Relaxed point defects in La2NHCl2 (Ibam)

Each is one defect in a periodic cell, named by the atoms that it adds and removes. Nearby atoms may have rearranged, and its site needn't be the most stable one. Unless it was free, the lattice is the bulk crystal's, which may come from another functional.

O in place of one Cl atom (Cl19H10La20N10O, charge -1), loosely relaxed in r2SCAN:
60
Lattice="8.6869 -6.9929 2.9649 8.6869 6.9929 2.9649 -2.8956 -6.9929 8.8946" pbc="T T T"
H 2.89 -0.004 1.49
Cl 7.193 -4.345 2.968
Cl 4.195 -2.565 2.988
La 1.238 -1.275 2.991
La 7.08 -1.254 2.979
La 4.528 1.275 2.965
Cl 7.387 2.547 2.975
La 7.423 5.724 2.97
N 8.698 -6.969 4.427
H 2.905 0.009 4.421
N 5.785 -0.003 4.445
H 5.789 -6.994 4.453
H 8.668 -0.019 4.451
N 11.51 0.014 4.492
Cl -1.289 -4.54 5.849
Cl 10.286 -4.373 5.8
La 1.637 -5.717 5.939
Cl 4.5 -4.459 5.939
Cl 1.632 -2.564 5.92
Cl 7.394 -2.542 5.934
La 4.508 -1.29 5.93
La 10.304 -1.261 5.95
La 12.844 1.245 5.914
La 7.033 1.277 5.942
Cl 9.945 2.549 5.947
La 7.43 -5.748 5.97
Cl 13.187 -2.548 5.953
N 2.89 -7.007 7.428
H 5.752 -6.99 7.412
N 8.713 -6.992 7.403
N 5.771 -0.022 7.411
H 8.679 -0.009 7.424
N 11.573 -0.007 7.429
Cl 4.508 -9.559 8.906
La 1.629 -8.275 8.907
La 4.174 -5.73 8.903
La 9.925 -5.709 8.903
Cl 1.309 -4.567 8.913
Cl 7.037 -4.408 8.863
Cl 12.871 -4.436 8.895
Cl 9.967 -2.553 8.899
Cl 4.129 -2.546 8.9
Cl 15.747 -2.531 8.889
La 7.036 -1.282 8.9
La 12.851 -1.279 8.92
La 7.398 -8.401 9.146
H 11.584 -7.004 10.328
N 2.904 -7.018 10.395
H 5.774 -6.985 10.425
N 8.69 -6.847 10.39
N 5.792 0.007 10.375
H 8.68 -0.012 10.38
O 7.687 -9.36 11.198
La 7.035 -12.633 11.83
La 9.656 -8.477 11.818
La 7.422 -5.672 11.869
La 13.175 -5.75 11.859
Cl 10.311 -4.413 11.925
Cl 7.403 -2.542 11.856
H 11.618 -6.942 13.441

O in place of one Cl atom (Cl19H10La20N10O, charge +1), loosely relaxed in r2SCAN:
60
Lattice="8.6869 -6.9929 2.9649 8.6869 6.9929 2.9649 -2.8956 -6.9929 8.8946" pbc="T T T"
H 2.879 -0.085 1.532
La 7.028 -1.187 2.918
Cl 7.356 -4.335 2.993
Cl 4.247 -2.628 2.982
La 1.285 -1.368 2.999
La 4.464 1.277 3.011
Cl 7.413 2.486 3.02
La 7.43 5.591 3.009
N 8.681 -7.106 4.487
N 11.605 -0.159 4.503
H 8.739 -0.117 4.47
H 2.896 -0.045 4.465
N 5.784 -0.016 4.46
Cl 10.267 -4.437 5.81
La 7.445 -5.762 5.938
Cl 4.522 -4.516 5.935
Cl 1.655 -2.607 5.924
La 4.562 -1.333 5.938
La 7.057 1.239 5.949
La 1.61 -5.748 5.959
Cl 7.402 -2.571 5.982
Cl 13.219 -2.599 6.009
La 12.872 1.199 5.997
Cl 10 2.462 5.952
Cl -1.309 -4.433 6.126
La 10.336 -1.343 6.05
N 2.843 -7.032 7.44
H 5.789 -7.034 7.387
N 8.709 -7.038 7.44
H 14.498 -0.052 7.425
N 5.816 -0.03 7.44
H 8.686 -0.034 7.472
N 11.59 -0.05 7.46
Cl 4.46 -9.581 8.898
La 1.594 -8.344 8.921
La 7.459 -8.345 8.853
La -1.63 -5.878 8.925
La 9.968 -5.79 8.941
La 4.056 -5.726 8.891
Cl 7.093 -4.514 8.933
Cl 12.859 -4.499 8.935
Cl 1.12 -4.369 8.916
Cl 4.2 -2.619 8.901
Cl 9.98 -2.632 8.931
La 7.062 -1.355 8.909
Cl 15.777 -2.628 8.97
La 12.85 -1.333 8.962
H 6.312 -6.255 9.855
O 5.83 -6.992 10.293
N 8.745 -7.13 10.43
N 2.786 -6.976 10.388
H 11.631 -7.045 10.415
N 5.784 -0.115 10.407
H 8.681 -0.086 10.389
La 10.088 -8.31 11.894
La 13.254 -5.759 11.91
Cl 10.311 -4.571 11.929
Cl 7.433 -2.627 11.901
La 7.492 -5.815 11.975
H 11.628 -7.03 13.414

O in place of one Cl atom (Cl19H10La20N10O, atomic moments summing to 0.3 μB), loosely relaxed in r2SCAN:
60
Lattice="8.6869 -6.9929 2.9649 8.6869 6.9929 2.9649 -2.8956 -6.9929 8.8946" pbc="T T T"
H 2.878 -0.065 1.518
La 7.094 -1.224 2.924
Cl 7.205 -4.415 2.995
Cl 4.218 -2.607 2.997
La 1.28 -1.34 2.999
La 4.493 1.251 3.009
Cl 7.394 2.504 3.028
La 7.433 5.628 3.013
N 8.687 -7.068 4.486
H 2.913 -0.072 4.481
H 8.731 -0.071 4.502
N 11.634 -0.096 4.52
N 5.805 -0.037 4.46
La 1.616 -5.771 5.943
Cl 10.287 -4.474 5.891
Cl 1.642 -2.615 5.943
La 4.565 -1.339 5.941
La 7.434 -5.774 5.964
Cl -1.29 -4.487 6.032
Cl 4.508 -4.508 5.958
Cl 7.409 -2.586 5.953
Cl 13.208 -2.609 5.983
La 10.335 -1.362 5.989
La 7.063 1.228 5.952
La 12.883 1.209 6.007
Cl 9.993 2.482 5.964
N 2.846 -7.054 7.436
H 5.782 -7.044 7.391
H 8.692 -0.052 7.446
H 14.498 -0.066 7.439
N 5.805 -0.043 7.442
N 8.699 -7.058 7.45
N 11.59 -0.069 7.459
Cl 4.492 -9.601 8.915
La 1.603 -8.352 8.926
La 7.455 -8.367 8.931
La 9.978 -5.782 8.931
La 4.058 -5.743 8.891
Cl 1.21 -4.454 8.909
Cl 7.098 -4.474 8.903
Cl 12.875 -4.502 8.933
Cl 4.188 -2.605 8.917
Cl 9.972 -2.621 8.927
La 7.061 -1.333 8.92
Cl 15.779 -2.617 8.962
La 12.845 -1.344 8.951
H 6.333 -6.201 9.813
O 5.839 -6.934 10.26
N 8.764 -7.064 10.422
H 11.622 -7.068 10.401
N 2.812 -7.014 10.394
N 5.79 -0.077 10.414
H 8.671 -0.061 10.404
La 7.054 -12.776 11.898
La 10.011 -8.34 11.894
La 13.224 -5.77 11.904
Cl 10.314 -4.523 11.927
Cl 7.413 -2.625 11.898
La 7.486 -5.823 11.976
H 11.612 -7.051 13.404

B in place of one N atom (BCl20H10La20N9, charge -2), relaxed in r2SCAN:
60
Lattice="8.6869 -6.9929 2.9649 8.6869 6.9929 2.9649 -2.8956 -6.9929 8.8946" pbc="T T T"
H 2.955 -0.001 1.468
Cl 7.052 -4.333 2.878
Cl 4.194 -2.55 2.945
La 7.055 -1.265 2.947
La 4.5 1.274 2.941
Cl 7.406 2.498 2.946
La 7.438 5.669 2.943
La 1.256 -1.323 2.979
B 8.69 -6.984 4.443
N 5.772 0.002 4.42
H 8.687 0.002 4.444
H 2.905 0.019 4.459
N 11.606 0.003 4.469
La 1.63 -5.722 5.928
La 7.423 -5.672 5.941
Cl -1.277 -4.444 5.884
Cl 4.465 -4.428 5.893
Cl 13.187 -2.553 5.944
Cl 7.397 -2.505 5.91
La 4.512 -1.265 5.91
La 10.321 -1.263 5.941
La 7.047 1.274 5.916
La 12.878 1.275 5.947
Cl 9.97 2.502 5.94
Cl 10.326 -4.336 6.011
Cl 1.598 -2.575 6.008
N 2.895 -6.985 7.409
H 5.77 -7.002 7.426
N 5.784 0.005 7.365
H 8.688 0 7.412
N 11.585 -0.003 7.423
H 14.425 -0.004 7.42
N 8.686 -6.998 7.496
Cl 4.198 -2.572 8.81
Cl 4.519 -9.523 8.861
La 1.618 -8.275 8.889
La 7.443 -8.269 8.889
La 4.167 -5.725 8.886
La 9.938 -5.714 8.888
Cl 1.329 -4.425 8.924
Cl 7.07 -4.442 8.932
Cl 12.842 -4.446 8.874
Cl 15.721 -2.642 8.935
Cl 9.965 -2.527 8.924
La 7.039 -1.276 8.892
La 12.865 -1.281 8.895
N 5.796 -0.006 10.286
N 2.9 -6.996 10.359
H 5.795 -6.992 10.371
N 8.699 -6.989 10.417
H 11.586 -6.997 10.373
H 8.712 -0.009 10.358
La 7.06 -12.665 11.84
Cl 7.453 -2.647 11.817
Cl 7.086 -9.494 11.876
La 9.97 -8.258 11.873
La 7.438 -5.718 11.868
La 13.233 -5.711 11.862
Cl 10.328 -4.452 11.873
H 11.575 -6.976 13.324

B in place of one N atom (BCl20H10La20N9), loosely relaxed in r2SCAN:
60
Lattice="8.6869 -6.9929 2.9649 8.6869 6.9929 2.9649 -2.8956 -6.9929 8.8946" pbc="T T T"
H 2.977 -0.084 1.544
Cl 4.359 -2.65 2.896
La 1.56 -1.685 3.017
La 7.079 -1.244 2.963
La 4.521 1.285 2.959
Cl 7.427 2.521 2.958
Cl 7.115 -4.45 3.069
N 11.597 -0.023 4.343
H 2.914 -0.069 4.435
H 8.692 0.009 4.41
H 5.738 -6.962 4.508
N 5.771 0.009 4.468
B 8.719 -6.975 5.261
La 1.585 -5.774 5.935
Cl -1.295 -4.457 5.931
Cl 4.301 -4.358 5.881
Cl 1.532 -2.541 5.891
Cl 13.227 -2.533 5.912
La 10.305 -1.268 5.883
La 12.857 1.21 5.897
Cl 9.97 2.366 5.906
La 7.117 -5.322 5.985
Cl 10.308 -4.294 5.972
Cl 7.376 -2.385 5.978
La 4.517 -1.23 5.982
La 7.04 1.259 5.976
La 16.077 -1.312 6.137
N 8.662 -7.002 6.783
N 2.88 -7.015 7.402
H 5.736 -6.926 7.388
N 11.57 -0.032 7.384
H -0.012 -7.01 7.501
N 5.761 0.022 7.513
H 8.657 -0.017 7.453
La 7.391 -8.271 8.683
La 9.955 -5.72 8.687
Cl 4.526 -9.56 8.931
La 1.642 -8.302 8.898
La 4.116 -5.704 8.887
Cl 12.796 -4.482 8.888
Cl 1.272 -4.432 8.869
Cl 7.083 -4.438 8.883
Cl 15.719 -2.672 8.916
Cl 4.186 -2.535 8.894
Cl 9.919 -2.542 8.911
La 12.816 -1.321 8.877
La 7.022 -1.237 9.033
N 8.684 -7 10.143
H 5.804 -6.995 10.279
H 11.548 -6.988 10.329
N 2.91 -6.989 10.378
N 5.775 -0.01 10.592
La 7.435 -5.762 11.744
Cl 7.079 -9.512 11.802
La 9.943 -8.282 11.762
Cl 10.304 -4.504 11.795
Cl 7.409 -2.591 11.929
La 13.225 -5.715 11.988
La 7.07 -12.724 12.128
H 11.583 -7.012 13.369

B in place of one N atom (BCl20H10La20N9, charge +2), loosely relaxed in r2SCAN:
60
Lattice="8.6869 -6.9929 2.9649 8.6869 6.9929 2.9649 -2.8956 -6.9929 8.8946" pbc="T T T"
H 2.853 0.07 1.398
La 1.263 -1.341 2.875
La 7.044 5.243 2.885
Cl 7.089 -4.342 3.02
Cl 4.119 -2.515 2.986
La 7.045 -1.269 3.016
La 4.501 1.212 3.011
Cl 7.374 2.363 2.988
B 8.684 -6.992 3.561
H 2.862 -0.017 4.423
N 11.594 0.014 4.421
H 8.669 0.007 4.484
N 5.76 -0.022 4.562
La 7.413 -5.649 5.832
Cl 10.227 -4.43 5.812
Cl 1.603 -2.495 5.833
La 1.692 -5.692 5.916
Cl 4.534 -4.439 5.947
La 10.289 -1.234 5.939
La 12.842 1.293 5.918
Cl 9.941 2.515 5.93
Cl -1.294 -4.412 5.958
Cl 12.988 -2.67 6.004
La 4.523 -1.289 6.028
La 7.048 1.244 6.031
Cl 7.39 -2.482 6.055
N 8.687 -6.984 7.191
H 5.816 -6.988 7.328
H 14.51 -0.09 7.325
N 2.899 -7.013 7.423
H 0.015 -6.887 7.428
N 11.601 0.004 7.408
H 8.665 0.003 7.517
N 5.798 0.006 7.68
La 7.422 -8.22 8.801
La 9.95 -5.681 8.818
Cl 7.087 -4.487 8.806
Cl 15.763 -2.583 8.804
Cl 4.54 -9.529 8.928
La 1.644 -8.302 8.908
La 4.191 -5.774 8.9
Cl 1.499 -4.327 8.893
Cl 4.275 -2.55 8.943
Cl 9.948 -2.553 8.879
La 12.825 -1.315 8.904
Cl 12.863 -4.507 9.024
La 7.09 -1.296 9.048
N 8.708 -6.96 10.277
N 2.873 -7.021 10.411
H 5.803 -7.003 10.35
H 11.613 -6.979 10.427
N 5.79 0.002 11.057
La 7.433 -12.243 11.786
Cl 7.096 -9.36 11.807
La 9.954 -8.207 11.802
La 7.426 -5.716 11.829
Cl 10.354 -4.477 11.866
Cl 7.38 -2.649 11.862
La 13.196 -5.681 12.006
H 11.584 -7.081 13.357

B in place of one N atom (BCl20H10La20N9, charge +4), loosely relaxed in r2SCAN:
60
Lattice="8.6869 -6.9929 2.9649 8.6869 6.9929 2.9649 -2.8956 -6.9929 8.8946" pbc="T T T"
H 2.782 -0.019 1.478
Cl 4.357 -2.653 2.895
La 7.03 -1.235 2.948
Cl 7.427 2.501 2.944
La 7.436 5.528 2.872
La 1.627 -1.622 2.969
La 4.519 1.332 2.971
Cl 7.111 -4.683 3.321
N 11.579 -0.027 4.333
H 2.838 -0.049 4.37
H 8.699 0.014 4.414
N 5.752 0.03 4.454
H 6.931 -7.104 5.028
B 8.068 -7.492 5.516
Cl 10.136 -4.486 5.839
Cl 1.557 -2.486 5.782
La 12.812 1.268 5.789
La 1.66 -5.721 5.885
Cl 4.411 -4.347 5.941
Cl 13.226 -2.531 5.917
La 10.35 -1.285 5.89
La 7.055 1.273 5.935
Cl 9.994 2.462 5.879
Cl -1.276 -4.476 5.987
Cl 7.406 -2.287 5.979
La 4.515 -1.209 5.965
La 7.145 -5.089 6.239
N 8.475 -7.07 6.786
N 2.875 -7.019 7.39
H -0.004 -6.943 7.437
H 5.773 -6.831 7.409
H 8.726 0.024 7.418
N 11.7 -0.002 7.359
N 5.763 0.049 7.496
La 7.309 -8.327 8.802
Cl 1.271 -4.403 8.812
Cl 9.951 -2.545 8.822
La 1.631 -8.292 8.872
La 4.083 -5.69 8.909
La 9.984 -5.713 8.855
Cl 12.757 -4.523 8.913
Cl 15.574 -2.691 8.906
Cl 4.206 -2.497 8.929
La 12.754 -1.373 8.928
La 7.094 -1.203 8.931
Cl 4.473 -9.592 8.974
Cl 7.096 -4.362 8.966
N 8.652 -7.017 10.133
H 5.777 -7.004 10.278
H 11.522 -6.986 10.335
N 2.836 -6.969 10.371
N 5.824 0.015 10.58
Cl 10.251 -4.507 11.718
La 7.15 -12.556 11.755
Cl 7.025 -9.5 11.767
La 9.931 -8.303 11.769
La 7.39 -5.749 11.769
La 13.181 -5.703 11.902
Cl 7.387 -2.528 11.948
H 11.606 -7.035 13.37

B in place of one N atom (BCl20H10La20N9, charge -1, atomic moments summing to 0.7 μB), loosely relaxed in r2SCAN:
60
Lattice="8.6869 -6.9929 2.9649 8.6869 6.9929 2.9649 -2.8956 -6.9929 8.8946" pbc="T T T"
H 2.954 -0.005 1.475
Cl 7.055 -4.354 2.91
Cl 7.402 2.51 2.95
La 7.385 5.652 2.934
Cl 4.186 -2.553 2.962
La 1.308 -1.341 2.991
La 7.056 -1.268 2.959
La 4.509 1.266 2.952
B 8.69 -6.986 4.444
N 5.781 0.002 4.441
H 8.689 0.005 4.444
N 11.599 0.002 4.448
H 2.897 0.003 4.458
La 1.637 -5.725 5.923
La 7.386 -5.655 5.945
Cl -1.283 -4.438 5.903
Cl 4.482 -4.43 5.916
Cl 13.195 -2.558 5.926
Cl 7.396 -2.515 5.931
La 4.518 -1.265 5.927
La 10.32 -1.265 5.929
La 7.051 1.276 5.932
La 12.869 1.27 5.938
Cl 9.975 2.514 5.938
Cl 10.321 -4.356 5.977
Cl 1.597 -2.565 5.976
H 0.011 -6.99 7.404
N 2.897 -6.991 7.409
H 5.785 -6.991 7.415
N 8.69 -6.991 7.424
N 5.785 0.007 7.403
H 8.685 -0.004 7.417
N 11.587 -0.009 7.414
H 14.427 -0.01 7.413
Cl 4.199 -2.563 8.843
Cl 4.519 -9.528 8.873
La 1.622 -8.277 8.889
La 7.427 -8.254 8.873
La 4.162 -5.728 8.891
La 9.949 -5.709 8.874
Cl 1.312 -4.429 8.902
Cl 7.076 -4.435 8.915
Cl 12.848 -4.449 8.879
Cl 15.738 -2.622 8.918
Cl 9.966 -2.532 8.911
La 7.054 -1.264 8.909
La 12.863 -1.282 8.895
N 2.9 -7 10.368
H 5.799 -6.996 10.367
N 8.698 -6.986 10.379
H 11.585 -6.988 10.375
N 5.792 -0.001 10.358
La 7.091 -12.644 11.836
Cl 7.435 -2.626 11.835
Cl 7.088 -9.504 11.853
La 9.963 -8.258 11.854
La 7.433 -5.718 11.852
La 13.22 -5.71 11.873
Cl 10.322 -4.454 11.868
H 11.587 -6.993 13.324

B in place of one N atom (BCl20H10La20N9, charge +1, atomic moments summing to 0.5 μB), loosely relaxed in r2SCAN:
60
Lattice="8.6869 -6.9929 2.9649 8.6869 6.9929 2.9649 -2.8956 -6.9929 8.8946" pbc="T T T"
H 2.919 -0.092 1.554
Cl 4.369 -2.659 2.899
La 1.604 -1.704 3.042
La 7.077 -1.249 2.962
La 4.532 1.287 2.978
Cl 7.427 2.514 2.966
Cl 7.126 -4.452 3.088
N 11.596 -0.027 4.338
H 2.898 -0.076 4.428
H 8.696 0.005 4.415
H 5.775 -6.941 4.516
N 5.775 0.005 4.479
B 8.691 -6.991 5.27
La 1.588 -5.772 5.932
Cl 4.292 -4.351 5.907
Cl 10.304 -4.331 5.934
Cl 1.524 -2.547 5.885
Cl 13.231 -2.531 5.916
La 10.31 -1.275 5.884
La 12.858 1.211 5.886
Cl 9.979 2.377 5.907
La 7.069 -5.305 6.004
Cl -1.301 -4.475 5.977
Cl 7.378 -2.393 5.985
La 4.518 -1.228 5.994
La 7.048 1.263 5.974
La 16.078 -1.321 6.087
N 8.667 -7.006 6.749
N 2.882 -7.015 7.404
H 5.749 -6.915 7.389
H 8.663 -0.017 7.446
N 11.578 -0.032 7.38
H -0.017 -7.006 7.505
N 5.764 0.023 7.52
La 7.392 -8.281 8.697
La 9.962 -5.714 8.713
Cl 4.523 -9.558 8.917
La 1.647 -8.308 8.895
La 4.108 -5.699 8.899
Cl 12.796 -4.485 8.896
Cl 1.265 -4.435 8.881
Cl 7.086 -4.431 8.872
Cl 15.728 -2.671 8.908
Cl 4.183 -2.52 8.942
Cl 9.928 -2.544 8.892
La 12.818 -1.314 8.878
La 7.036 -1.241 9.019
N 8.679 -6.998 10.124
H 5.802 -6.998 10.276
H 11.545 -6.989 10.33
N 2.894 -6.99 10.383
N 5.782 -0.003 10.602
Cl 7.081 -9.497 11.776
La 9.951 -8.281 11.764
La 7.43 -5.753 11.75
Cl 10.295 -4.507 11.765
La 7.074 -12.686 12.042
La 13.208 -5.709 11.972
Cl 7.398 -2.582 11.953
H 11.594 -7.011 13.372

B in place of one N atom (BCl20H10La20N9, charge +3, atomic moments summing to 0.6 μB), loosely relaxed in r2SCAN:
60
Lattice="8.6869 -6.9929 2.9649 8.6869 6.9929 2.9649 -2.8956 -6.9929 8.8946" pbc="T T T"
H 2.798 0.073 1.395
La 7.026 5.2 2.883
Cl 4.137 -2.525 2.998
La 1.309 -1.367 2.958
La 7.047 -1.278 3.011
La 4.504 1.202 3.021
Cl 7.36 2.354 2.99
Cl 7.133 -4.356 3.054
B 8.687 -6.986 3.478
H 2.852 -0.03 4.425
N 11.606 0.021 4.423
H 8.669 0.008 4.485
N 5.763 -0.029 4.562
Cl 10.212 -4.463 5.761
Cl 1.601 -2.493 5.837
La 1.695 -5.693 5.914
La 7.359 -5.616 5.916
La 10.304 -1.233 5.933
La 12.849 1.3 5.921
Cl 9.943 2.517 5.941
Cl -1.292 -4.416 5.968
Cl 4.522 -4.438 5.97
Cl 13.001 -2.682 5.981
La 4.523 -1.297 6.017
La 7.05 1.247 6.019
Cl 7.393 -2.486 6.067
N 8.681 -6.981 7.183
H 5.814 -6.982 7.337
H 14.561 -0.1 7.328
N 2.891 -7.023 7.426
H -0.009 -6.871 7.444
N 11.612 0.006 7.408
H 8.671 -0.004 7.511
N 5.798 0.004 7.67
La 7.42 -8.225 8.82
La 9.963 -5.681 8.829
Cl 7.082 -4.484 8.816
Cl 15.786 -2.552 8.771
Cl 4.539 -9.535 8.933
La 1.633 -8.308 8.909
La 4.173 -5.777 8.909
Cl 1.485 -4.321 8.867
Cl 9.951 -2.558 8.867
La 12.814 -1.32 8.912
Cl 12.875 -4.499 9.018
Cl 4.266 -2.539 8.974
La 7.11 -1.307 9
N 8.71 -6.951 10.275
N 2.857 -7.028 10.414
H 5.803 -7.003 10.354
H 11.62 -6.963 10.426
N 5.793 0.012 11.007
La 7.459 -12.191 11.764
Cl 7.106 -9.347 11.805
La 9.952 -8.203 11.801
La 7.422 -5.714 11.838
Cl 10.339 -4.472 11.857
Cl 7.331 -2.634 11.885
La 13.177 -5.669 11.957
H 11.611 -7.093 13.381

Se in place of one Cl atom (Cl19H10La20N10Se, charge +1), loosely relaxed in r2SCAN:
60
Lattice="8.6869 -6.9929 2.9649 8.6869 6.9929 2.9649 -2.8956 -6.9929 8.8946" pbc="T T T"
H 2.918 0.039 1.459
Cl 4.139 -2.536 2.944
La 1.289 -1.222 2.902
Cl 7.442 2.511 2.938
Cl 6.973 -4.492 2.975
La 6.947 -1.392 3.036
La 4.531 1.29 2.953
La 7.42 5.752 2.954
N 8.675 -6.944 4.436
H 2.849 0.021 4.445
N 5.729 -0.013 4.445
N 11.591 0.082 4.447
H 5.764 -7 4.467
H 8.663 0.091 4.506
Cl -1.294 -4.507 5.817
La 1.582 -5.726 5.891
La 7.391 -5.698 5.909
Cl 4.447 -4.431 5.919
Cl 1.564 -2.533 5.935
Cl 13.192 -2.534 5.888
La 4.455 -1.261 5.94
La 10.262 -1.294 5.879
La 7.003 1.267 5.922
Cl 10.278 -4.459 5.978
Cl 7.344 -2.557 5.969
La 12.845 1.285 5.99
Cl 9.96 2.597 5.953
N 2.851 -6.986 7.39
H 5.767 -7.021 7.407
N 8.654 -7.02 7.394
N 5.728 0.002 7.407
H 8.648 -0.013 7.373
N 11.542 -0.021 7.401
La 7.432 -8.471 8.678
Cl 4.503 -9.528 8.846
La 4.047 -5.639 8.809
Cl 15.746 -2.553 8.831
La 1.623 -8.254 8.881
La 9.871 -5.708 8.854
Cl 6.977 -4.477 8.949
Cl 12.8 -4.453 8.862
Cl 1.278 -4.441 8.884
Cl 4.114 -2.5 8.901
Cl 9.904 -2.549 8.888
La 7.007 -1.267 8.89
La 12.791 -1.302 8.868
N 2.972 -6.99 10.362
N 8.533 -6.96 10.354
H 11.465 -6.987 10.385
N 5.761 0.038 10.363
H 8.658 0.021 10.367
H 7.903 -7.611 10.885
Se 6.983 -9.391 11.749
La 7.022 -12.621 11.828
La 13.175 -5.692 11.847
Cl 10.256 -4.425 11.836
La 9.951 -8.293 11.942
Cl 7.397 -2.491 11.882
La 7.442 -5.539 12.051
H 11.547 -6.99 13.351

Se in place of one Cl atom (Cl19H10La20N10Se, charge +3), loosely relaxed in r2SCAN:
60
Lattice="8.6869 -6.9929 2.9649 8.6869 6.9929 2.9649 -2.8956 -6.9929 8.8946" pbc="T T T"
H 2.906 0.027 1.453
La 1.31 -1.27 2.878
La 4.493 1.357 2.945
Cl 7.442 2.499 2.898
Cl 7.137 -4.377 2.99
Cl 4.18 -2.542 2.973
La 7.42 5.687 2.959
La 6.897 -1.265 3.074
N 11.111 -0.571 4.11
H 5.775 -6.976 4.447
N 8.685 -6.992 4.413
H 2.852 0.052 4.405
N 5.693 0.063 4.459
H 8.538 0.142 4.571
Cl 4.464 -4.474 5.843
La 1.562 -5.702 5.91
La 7.42 -5.699 5.869
Cl 10.25 -4.424 5.911
Cl 1.589 -2.546 5.899
Cl 13.204 -2.514 5.891
La 4.465 -1.232 5.935
Cl 10.05 2.493 5.85
Cl -1.319 -4.408 5.986
Cl 7.284 -2.564 6.038
La 6.984 1.321 5.958
La 10.121 -1.389 6.127
La 12.9 1.322 6.075
N 8.697 -6.999 7.337
N 11.573 0.011 7.325
N 2.833 -6.983 7.364
H 5.776 -7.013 7.357
N 5.732 0.04 7.429
H 8.627 0.014 7.475
La 7.464 -8.357 8.613
La 9.947 -5.679 8.793
La 4.031 -5.641 8.793
Cl 1.235 -4.396 8.838
Cl 15.784 -2.565 8.841
Cl 4.517 -9.467 8.919
La 1.623 -8.267 8.901
Cl 12.8 -4.397 8.897
Cl 4.178 -2.548 8.851
La 6.983 -1.28 8.905
La 12.816 -1.298 8.892
Cl 6.952 -4.595 8.996
Cl 9.898 -2.58 8.97
N 8.705 -6.936 10.253
H 11.536 -6.982 10.375
N 2.916 -6.943 10.357
N 5.74 0.009 10.375
H 8.657 0.003 10.37
H 8.055 -7.563 10.741
La 7.024 -12.706 11.829
La 10.133 -8.376 11.783
Cl 7.409 -2.542 11.85
La 13.188 -5.673 11.874
La 7.316 -5.597 11.943
Se 7.122 -8.855 12.044
Cl 10.157 -4.637 12.057
H 11.465 -7.014 13.396

Se in place of one Cl atom (Cl19H10La20N10Se, atomic moments summing to 0.4 μB), loosely relaxed in r2SCAN:
60
Lattice="8.6869 -6.9929 2.9649 8.6869 6.9929 2.9649 -2.8956 -6.9929 8.8946" pbc="T T T"
H 2.878 0.024 1.471
Cl 4.13 -2.526 2.942
La 1.246 -1.244 2.935
La 4.525 1.274 2.94
Cl 6.976 -4.469 2.955
La 7.031 -1.326 2.978
Cl 7.38 2.565 2.963
La 7.406 5.758 2.954
N 8.661 -6.951 4.442
H 2.845 0.01 4.446
N 5.751 -0.002 4.443
N 11.57 0.071 4.441
H 8.651 0.086 4.483
Cl -1.31 -4.49 5.827
La 1.608 -5.707 5.919
La 7.387 -5.685 5.908
Cl 4.474 -4.429 5.926
Cl 1.576 -2.529 5.936
Cl 13.172 -2.535 5.909
La 4.487 -1.276 5.916
La 10.267 -1.287 5.882
La 7.005 1.283 5.921
La 12.814 1.31 5.95
Cl 9.93 2.594 5.934
Cl 10.278 -4.475 6.01
Cl 7.363 -2.544 5.951
N 2.868 -6.997 7.391
H 5.76 -7.011 7.377
N 8.636 -7 7.403
N 5.737 0 7.403
H 8.649 -0.002 7.385
N 11.546 0.011 7.4
H 14.447 0.006 7.416
La 7.342 -8.399 8.734
Cl 4.461 -9.558 8.846
Cl 15.719 -2.537 8.846
La 1.615 -8.258 8.885
La 4.128 -5.703 8.863
La 9.878 -5.722 8.868
Cl 1.312 -4.46 8.893
Cl 12.799 -4.453 8.863
Cl 7.036 -4.436 8.916
Cl 4.15 -2.522 8.906
Cl 9.92 -2.537 8.881
La 7.015 -1.258 8.888
La 12.789 -1.288 8.858
N 2.902 -6.997 10.357
N 8.583 -6.985 10.368
H 11.5 -6.994 10.377
N 5.761 0.038 10.365
H 8.659 0.023 10.364
H 7.93 -7.62 10.876
La 7.039 -12.635 11.844
Se 7.049 -9.472 11.813
La 13.169 -5.707 11.843
Cl 10.246 -4.438 11.817
La 9.953 -8.312 11.943
Cl 7.37 -2.507 11.87
La 7.372 -5.582 11.981
H 11.549 -6.985 13.353

Se in place of one Cl atom (Cl19H10La20N10Se, charge +2, atomic moments summing to 0.7 μB), loosely relaxed in r2SCAN:
60
Lattice="8.6869 -6.9929 2.9649 8.6869 6.9929 2.9649 -2.8956 -6.9929 8.8946" pbc="T T T"
H 2.906 0.035 1.458
Cl 4.146 -2.529 2.944
La 1.283 -1.238 2.912
La 4.53 1.307 2.946
Cl 7.451 2.503 2.919
Cl 6.999 -4.472 2.962
La 6.92 -1.363 3.032
La 7.422 5.727 2.958
N 8.67 -6.957 4.438
H 2.846 0.033 4.443
N 5.727 0.003 4.447
N 11.541 -0.008 4.466
H 8.654 0.1 4.5
La 1.561 -5.71 5.884
La 7.392 -5.696 5.907
Cl -1.304 -4.482 5.879
Cl 4.438 -4.466 5.854
Cl 1.568 -2.526 5.944
Cl 13.199 -2.546 5.889
La 10.223 -1.355 5.937
La 4.462 -1.261 5.938
La 6.998 1.29 5.928
Cl 9.981 2.586 5.937
Cl 10.273 -4.465 5.971
Cl 7.321 -2.565 5.976
La 12.862 1.309 5.968
N 11.543 -0.02 7.342
N 2.847 -6.985 7.352
H 5.761 -7.02 7.401
N 8.66 -7.006 7.405
N 5.733 0.013 7.408
H 8.645 -0.011 7.393
H 14.44 -0.003 7.414
La 7.439 -8.433 8.679
La 4.045 -5.643 8.787
Cl 15.747 -2.551 8.841
Cl 4.517 -9.506 8.864
La 1.624 -8.266 8.875
La 9.886 -5.684 8.858
Cl 1.268 -4.446 8.86
Cl 12.796 -4.44 8.874
Cl 9.901 -2.553 8.896
Cl 4.136 -2.523 8.873
La 7.002 -1.273 8.889
La 12.792 -1.32 8.872
Cl 6.965 -4.506 8.968
N 2.959 -6.978 10.341
H 11.484 -6.987 10.389
N 8.569 -6.934 10.387
N 5.758 0.025 10.371
H 8.655 0.019 10.367
H 7.941 -7.591 10.889
La 7.014 -12.641 11.839
Se 7.003 -9.291 11.827
La 10.023 -8.352 11.906
La 13.187 -5.685 11.851
Cl 10.245 -4.458 11.885
Cl 7.395 -2.5 11.875
La 7.409 -5.502 12.024
H 11.532 -6.999 13.341
